Relaxed surfaces of Mg2ZnHgSb4 (P21)

Miller indices refer to the conventional cell with roughly a = 6.4 Å, b = 8.2 Å, c = 8.5 Å, beta = 90.2°. A slab's termination, or an adsorbate's site, needn't be the most stable one. Unless it was free, the lattice is the bulk crystal's, which may come from another functional.

A (001) slab (4 Hg, 8 Mg, 16 Sb and 4 Zn atoms), relaxed in r2SCAN:
32
Lattice="6.384 0 0 0 8.1948 0 0 0 29.275" pbc="T T F"
Sb 5.506 4.526 7.228
Sb 3.995 0.615 7.274
Mg 6.22 7.116 7.816
Zn 3.459 3.02 8.011
Sb 1.032 3.537 9.084
Sb 2.308 7.459 9.085
Hg 5.894 1.218 9.512
Mg 3.988 5.292 9.629
Mg 2.764 0.955 11.259
Hg 0.447 5.143 11.339
Sb 4.16 3.367 11.701
Sb 5.372 7.564 11.728
Sb 0.959 0.509 13.429
Sb 2.443 4.728 13.488
Mg 6.308 3.152 13.589
Zn 3.341 7.257 13.594
Zn 3.004 3.16 15.681
Mg 0.036 7.25 15.686
Sb 3.902 0.631 15.787
Sb 5.386 4.606 15.846
Sb 0.973 3.467 17.547
Sb 2.185 7.465 17.574
Hg 5.897 1.046 17.936
Mg 3.58 5.052 18.016
Mg 2.357 1.195 19.646
Hg 0.45 5.315 19.763
Sb 4.036 3.362 20.19
Sb 5.312 7.634 20.191
Zn 2.885 7.117 21.264
Mg 0.125 3.019 21.459
Sb 0.838 0.428 22.047
Sb 2.35 4.712 22.001

A (001) slab (4 Hg, 8 Mg, 16 Sb and 4 Zn atoms), relaxed in r2SCAN:
32
Lattice="6.384 0 0 0 8.1948 0 0 0 29.4863" pbc="T T F"
Sb 4.025 3.675 7.269
Sb 5.431 7.678 7.444
Mg 3.22 1.179 7.997
Hg 6.367 5.165 8.054
Sb 0.874 0.56 9.319
Sb 2.434 4.718 9.359
Mg 5.759 2.875 9.537
Zn 3.681 7.058 9.499
Zn 2.931 3.133 11.487
Mg 0.098 7.237 11.525
Sb 3.936 0.618 11.644
Sb 5.333 4.649 11.723
Sb 0.905 3.425 13.366
Sb 2.189 7.513 13.442
Hg 5.941 0.968 13.807
Mg 3.437 5.012 13.832
Mg 2.888 0.914 15.654
Hg 0.384 5.065 15.679
Sb 4.136 3.415 16.044
Sb 5.42 7.522 16.12
Sb 0.992 0.552 17.764
Sb 2.389 4.716 17.843
Mg 6.227 3.139 17.962
Zn 3.394 7.23 18
Mg 0.566 6.972 19.949
Zn 2.644 2.961 19.988
Sb 3.891 0.621 20.127
Sb 5.451 4.657 20.167
Hg 6.342 1.068 21.432
Mg 3.105 5.277 21.489
Sb 0.893 3.581 22.043
Sb 2.299 7.773 22.218

A (010) slab (4 Hg, 8 Mg, 16 Sb and 4 Zn atoms), relaxed in r2SCAN with the first 16 atoms held:
32
Lattice="6.384 0 0 0.0197 8.4866 0 0 0 28.5421" pbc="T T F"
Zn 3.322 1.009 11.257
Mg 0.095 7.433 11.261
Sb 5.407 2.891 11.537
Sb 2.251 5.552 11.483
Sb 0.964 1.208 12.722
Sb 3.97 7.339 12.824
Mg 2.845 3.339 13.116
Hg 6.037 5.147 13.187
Mg 6.309 1.053 15.358
Zn 3.081 7.477 15.355
Sb 4.153 2.934 15.581
Sb 0.996 5.596 15.634
Sb 5.44 7.278 16.819
Sb 2.434 1.148 16.922
Mg 3.559 5.148 17.213
Hg 0.367 3.34 17.285
Sb 4.079 2.758 7.053
Sb 0.925 5.544 7.131
Mg 6.027 0.955 7.909
Zn 2.718 7.266 8.087
Sb 5.331 6.911 8.709
Sb 2.377 1.273 8.79
Mg 3.233 4.682 8.938
Hg 6.372 3.617 8.966
Zn 3.198 0.738 19.466
Mg 6.309 7.952 19.452
Sb 2.15 5.897 19.594
Sb 5.504 2.648 19.735
Mg 2.775 3.391 20.541
Hg 5.753 5.331 20.522
Sb 1.111 1.29 21.302
Sb 3.935 7.35 21.275

A (111) slab (6 Hg, 12 Mg, 24 Sb and 6 Zn atoms), relaxed in r2SCAN with the first 19 atoms held:
48
Lattice="10.388 0 0 3.9354 9.8763 0 0 0 27.155" pbc="T T F"
Mg 5.107 0.275 11.34
Zn 10.171 0.231 11.5
Hg 10.29 7.402 11.487
Sb 13.046 7.561 12.098
Hg 3.573 4.85 12.243
Sb 6.805 2.117 12.666
Mg 8.272 4.584 12.688
Sb 11.02 3.989 12.897
Sb 6.619 6.759 13.361
Sb 8.733 8.566 13.818
Sb 0.634 1.339 13.856
Sb 4.678 3.153 14.216
Zn 3.176 0.782 14.519
Mg 8.246 0.736 14.683
Sb 12.788 7.852 14.9
Mg 11.943 5.138 15.294
Mg 5.119 7.575 15.667
Hg 6.367 4.826 15.815
Zn 10.184 7.531 15.828
Sb 2.626 0.24 7.6
Hg 10.657 1.751 7.927
Sb 10.908 4.696 8.12
Sb 4.502 6.466 8.304
Zn 4.7 1.544 8.443
Hg 7.188 7.451 8.428
Sb 10.479 9.461 8.909
Mg 12.183 7.073 8.959
Sb 4.694 3.966 9.619
Sb 8.584 1.339 9.7
Sb 8.814 5.629 9.799
Mg 1.811 3.361 10.315
Zn 7.179 3.496 10.288
Sb 2.369 0.487 10.497
Mg 5.343 7.581 10.885
Hg 10.291 2.129 16.468
Sb 9.139 4.939 16.607
Mg 4.42 1.973 16.993
Sb 6.718 9.531 17.038
Sb 7.097 1.377 17.253
Sb 2.784 4.068 17.628
Zn 13.582 8.176 17.996
Sb 4.777 6.033 18.166
Sb 10.887 8.623 18.239
Mg 8.226 7.534 18.251
Sb 0.604 0.454 18.665
Mg 8.969 2.585 18.91
Mg 11.669 5.896 18.908
Sb 9.038 5.24 19.551

A (100) slab (4 Hg, 8 Mg, 16 Sb and 4 Zn atoms), relaxed in r2SCAN with the first 14 atoms held:
32
Lattice="8.1948 0 0 0 8.4866 0 0 0 25.8331" pbc="T T F"
Hg 1.007 3.326 10.947
Mg 3.178 7.419 11.228
Mg 7.275 1.038 11.384
Hg 5.104 5.131 11.665
Sb 3.453 2.874 12.289
Sb 0.541 7.261 12.267
Sb 7.498 2.914 13.544
Sb 4.741 7.318 13.737
Mg 0.935 5.126 14.143
Zn 3.174 0.987 14.37
Zn 7.272 7.455 14.626
Mg 5.032 3.316 14.852
Sb 0.644 1.124 15.259
Sb 3.4 5.528 15.452
Sb 7.473 2.916 6.782
Sb 4.667 7.44 7.042
Mg 0.957 4.623 8.128
Zn 2.972 0.481 8.28
Mg 5.424 3.526 8.621
Sb 0.48 1.248 8.741
Zn 6.695 7.827 8.668
Sb 3.47 5.618 8.908
Sb 4.626 1.256 10.279
Sb 7.48 5.683 10.283
Sb 4.571 1.219 16.846
Sb 7.622 5.658 16.843
Mg 2.638 7.619 17.237
Hg 1.274 3.516 17.311
Mg 7.237 0.492 17.51
Hg 5.238 4.654 17.845
Sb 3.45 2.857 18.904
Sb 0.512 7.193 18.991
